Relaxed structures: R-3m Bi(0001) on P-421c Pd4Se(100)

5 cells of Bi(0001) on 3 of Pd4Se(100), with [10-10] along [011]; the film is strained by +4.9% and −3.7% in the plane and −0.2% along its normal. The learned potential PET-MAD placed the film on the substrate, for up to three pairs of terminations. DFT then relaxed up to 6 Å on each side of the interface, with the rest of the substrate held and the rest of the film rigid, and the same atoms of each slab alone.

The interface (Bi30Pd60Se15), relaxed in r2SCAN+rVV10:
105
Lattice="5.255 5.6772 0 -10.5101 5.6772 0 0 0 38.4" pbc="T T F"
Se -2.592 2.848 7.342
Se -7.847 8.525 7.342
Se -2.592 8.525 7.342
Pd -6.606 4.776 8.191
Pd -1.351 4.776 8.191
Pd 3.904 4.776 8.191
Pd -0.713 1.968 8.607
Pd -5.968 7.645 8.607
Pd -0.713 7.645 8.607
Pd -8.551 6.666 8.794
Pd -3.296 6.666 8.794
Pd 1.959 6.666 8.794
Pd -3.912 3.781 9.164
Pd 1.343 3.781 9.164
Pd -3.912 9.458 9.164
Se -10.467 5.717 9.963
Se -5.212 5.717 9.963
Se 0.043 5.717 9.963
Pd -6.72 3.745 10.707
Pd -1.465 3.745 10.707
Pd -6.72 9.422 10.707
Pd -7.173 6.561 11.246
Pd -1.918 6.561 11.246
Pd 3.337 6.561 11.246
Pd 0.687 1.99 11.39
Pd -4.568 7.667 11.39
Pd 0.687 7.667 11.39
Pd -4.049 4.79 11.915
Pd 1.206 4.791 11.915
Pd -4.049 10.468 11.915
Se -2.627 2.839 12.623
Se 2.628 2.839 12.623
Se -2.627 8.516 12.623
Pd -6.473 4.797 13.298
Pd -1.218 4.797 13.298
Pd 4.037 4.797 13.298
Pd -0.674 1.958 13.841
Pd -5.929 7.636 13.841
Pd -0.674 7.636 13.841
Pd -8.557 6.557 14.033
Pd -3.302 6.557 14.033
Pd 1.953 6.557 14.033
Pd -3.865 3.769 14.54
Pd 1.456 3.788 14.554
Pd -3.815 9.401 14.611
Se -5.284 5.66 15.248
Se -0.051 5.651 15.245
Se -5.238 11.321 15.216
Pd -1.477 3.672 15.865
Pd -6.682 3.728 16.019
Pd -6.649 9.365 15.957
Pd 3.289 6.401 16.442
Pd 0.687 2.01 16.478
Pd -7.251 6.505 16.493
Pd -2.005 6.578 16.464
Pd 0.728 7.596 16.497
Pd -4.611 7.59 16.625
Pd -4.139 4.716 17.311
Pd 1.123 4.811 17.29
Pd -4.273 10.65 17.409
Se -2.642 2.703 17.771
Se 2.565 2.839 17.83
Se -2.838 8.66 17.869
Pd -1.381 4.738 18.429
Pd -0.629 1.744 18.792
Pd 3.778 4.736 18.829
Pd -6.748 4.901 18.767
Pd -0.654 7.821 18.753
Pd -5.885 7.493 19.035
Pd -3.295 6.651 19.334
Pd 1.757 6.62 19.461
Pd -8.64 6.794 19.524
Pd 0.998 3.851 19.953
Pd -4.081 9.545 20.028
Bi -4.463 4.251 20.076
Bi -0.777 5.946 20.711
Pd -1.867 3.076 20.757
Bi -0.348 0.319 21.079
Bi -7.029 8.715 21.152
Bi -7.405 5.264 21.47
Bi -3.852 7.528 21.871
Bi 1.913 7.018 22.285
Bi 0.394 3.131 22.523
Bi -0.925 8.42 23.006
Bi -2.47 4.338 23.12
Bi -1.679 1.619 25.335
Bi -4.88 4.977 25.347
Bi -0.619 6.151 25.339
Bi -3.771 9.538 25.328
Bi 2.53 2.74 25.355
Bi -4.147 2.414 26.946
Bi 0.057 3.55 26.946
Bi 4.261 4.685 26.946
Bi -7.3 5.821 26.946
Bi -3.096 6.956 26.946
Bi 0.712 1.066 29.494
Bi -2.441 4.472 29.494
Bi 1.763 5.608 29.494
Bi -5.594 7.878 29.494
Bi -1.39 9.014 29.494
Bi -1.76 1.877 31.083
Bi 2.443 3.012 31.083
Bi -4.914 5.283 31.083
Bi -0.71 6.418 31.083
Bi -3.863 9.825 31.083

The strained slab of R-3m Bi(0001) alone (Bi30), relaxed in r2SCAN+rVV10:
30
Lattice="5.255 5.6772 0 -10.5101 5.6772 0 0 0 23.04" pbc="T T F"
Bi 0.034 3.275 6.622
Bi -7.323 5.546 6.622
Bi -3.119 6.681 6.622
Bi 1.084 7.817 6.622
Bi -6.272 10.088 6.622
Bi -2.431 4.08 8.229
Bi 1.774 5.216 8.229
Bi -9.787 6.351 8.229
Bi -5.583 7.486 8.229
Bi -1.38 8.622 8.229
Bi -1.783 1.62 10.708
Bi 2.421 2.756 10.708
Bi -4.936 5.027 10.708
Bi -0.732 6.162 10.708
Bi -3.885 9.568 10.708
Bi -4.248 2.426 12.299
Bi -0.044 3.561 12.299
Bi 4.16 4.697 12.299
Bi -7.401 5.832 12.299
Bi -3.197 6.968 12.299
Bi 0.611 1.077 14.847
Bi -2.542 4.484 14.847
Bi 1.662 5.619 14.847
Bi -5.695 7.89 14.847
Bi -1.491 9.026 14.847
Bi -1.862 1.888 16.436
Bi 2.342 3.024 16.436
Bi -5.015 5.295 16.436
Bi -0.811 6.43 16.436
Bi -3.964 9.836 16.436

The interface (Bi30Pd60Se15), relaxed in r2SCAN+rVV10:
105
Lattice="5.255 5.6772 0 -10.5101 5.6772 0 0 0 38.4" pbc="T T F"
Pd -6.666 4.692 7.433
Pd -1.411 4.692 7.433
Pd 3.844 4.692 7.433
Pd -0.733 2.062 7.984
Pd -5.988 7.739 7.984
Pd -0.733 7.739 7.984
Pd -8.475 6.76 8.139
Pd -3.219 6.76 8.139
Pd 2.036 6.76 8.139
Pd -3.819 3.743 8.401
Pd 1.436 3.743 8.401
Pd -3.819 9.42 8.401
Se -10.436 5.673 9.018
Se -5.181 5.673 9.018
Se 0.074 5.673 9.018
Pd -6.738 3.767 9.946
Pd -1.483 3.767 9.946
Pd -6.738 9.444 9.946
Pd -7.104 6.561 10.475
Pd -1.849 6.561 10.475
Pd 3.406 6.561 10.475
Pd 0.714 1.993 10.588
Pd -4.541 7.67 10.588
Pd 0.714 7.67 10.588
Pd -4.07 4.824 11.1
Pd 1.185 4.824 11.1
Pd -4.07 10.501 11.1
Se -2.647 2.839 11.843
Se 2.608 2.839 11.843
Se -2.647 8.516 11.843
Pd -6.473 4.797 12.5
Pd -1.218 4.797 12.5
Pd 4.037 4.797 12.5
Pd -0.674 1.958 13.043
Pd -5.929 7.636 13.043
Pd -0.674 7.636 13.043
Pd -8.557 6.557 13.235
Pd -3.302 6.557 13.235
Pd 1.953 6.557 13.235
Pd -3.845 3.719 13.778
Pd 1.41 3.719 13.778
Pd -3.845 9.396 13.778
Se -10.503 5.68 14.431
Se -5.255 5.691 14.434
Se -0.012 5.664 14.427
Pd -6.647 3.748 15.113
Pd -1.425 3.711 15.114
Pd -6.659 9.41 15.121
Pd -7.219 6.532 15.684
Pd -1.955 6.547 15.66
Pd 3.294 6.503 15.668
Pd 0.662 1.953 15.843
Pd 0.674 7.61 15.833
Pd -4.611 7.635 15.877
Pd -4.047 4.769 16.373
Pd 1.186 4.807 16.409
Pd -4.087 10.472 16.425
Se -2.636 2.76 17.04
Se 2.629 2.858 17.011
Se -2.622 8.554 16.991
Pd -1.252 4.699 17.721
Pd -6.466 4.788 17.836
Pd 3.992 4.728 17.86
Pd -0.681 7.67 18.248
Pd -0.715 1.854 18.271
Pd -8.577 6.588 18.429
Pd -3.289 6.594 18.397
Pd -5.962 7.614 18.357
Pd 1.913 6.559 18.625
Pd -3.839 3.73 18.984
Pd 1.278 3.754 19.024
Pd -3.838 9.354 19.037
Se -0.187 5.701 19.615
Se -10.44 5.674 19.685
Se -5.13 5.666 19.686
Bi -7.816 7.717 20.787
Bi -1.432 8.555 20.869
Bi -2.373 3.867 21.284
Bi 2.276 5.537 21.305
Bi -4.869 8.441 21.366
Bi 0.427 3.325 22.667
Bi -7.238 5.369 22.745
Bi -10.318 5.583 22.705
Bi -2.866 6.512 22.806
Bi 0.986 7.825 22.914
Bi -1.716 1.251 25.227
Bi -4.823 4.626 25.217
Bi -0.613 5.744 25.195
Bi -7.977 8.015 25.198
Bi -3.763 9.141 25.238
Bi -2.345 3.798 26.831
Bi 1.859 4.934 26.831
Bi -9.702 6.069 26.831
Bi -5.498 7.205 26.831
Bi -1.294 8.34 26.831
Bi 0.154 2.876 29.379
Bi -7.203 5.147 29.379
Bi -2.999 6.282 29.379
Bi 1.205 7.418 29.379
Bi -6.152 9.689 29.379
Bi -1.578 0.93 30.968
Bi -4.731 4.336 30.968
Bi -0.527 5.471 30.968
Bi -7.884 7.742 30.968
Bi -3.68 8.878 30.968
